Trigonal Rb2LiCoCl6 from first principles

The starting structure is a guess, made by putting other elements into another crystal's structure, and relaxing or resizing it with learned potentials.

HSE06: hybrid DFT, gave the structure
r2SCAN: meta-GGA DFT, relaxed for itself
PET-OMat-S: machine-learned potential, relaxed for itself
r2SCAN+rVV10: meta-GGA DFT, relaxed for itself

Computing times, on virtual CPUs of a shared AMD EPYC server
Method | k-points | One run
HSE06 | 4×4×4 | 57 s on 2 CPUs
r2SCAN | 4×4×4 | 31 s on 1 CPU
r2SCAN+rVV10 | 4×4×4 | 14 s on 1 CPU
PET-OMat-S | n/a | under 1 s on 1 CPU
One run is the wall time to compute the 10-atom cell from scratch, at fixed geometry with those k-points, plus any analysis of its bands, orbitals and charges, which differs between methods.

The properties listed below are for a state with no moment on Co.

data_Rb2LiCoCl6
_symmetry_space_group_name_H-M 'P-3m1'
_symmetry_Int_Tables_number 164
_cell_length_a 7.017
_cell_length_b 7.017
_cell_length_c 6.041
_cell_angle_alpha 90
_cell_angle_beta 90
_cell_angle_gamma 120
loop_
_atom_site_label
_atom_site_fract_x
_atom_site_fract_y
_atom_site_fract_z
Li1 0 0 0
Cl1 0.151 0.302 0.2805
Co1 0 0 0.5
Rb1 0.6667 0.3333 0.2825

Property | HSE06 | r2SCAN | PET-OMat-S | r2SCAN+rVV10
Band gap (eV) | 3.50 | 1.91 | n/a | 1.87
Formation energy (eV/atom) | −1.610 | −1.711 | −1.604 | −1.776
Volume per atom (Å³) | 25.76 | 24.72 | 26.40 | 23.59
Bulk modulus (GPa) | n/a | n/a | 10 | n/a
Shear modulus (GPa) | n/a | n/a | 4 | n/a
Debye temperature from elasticity (K) | n/a | n/a | 135 | n/a

PBEsol in a DFT program disagrees on the Debye temperature from elasticity, giving 171 K.

At 0 K, PBEsol in a DFT program finds no imaginary vibration at the zone centre.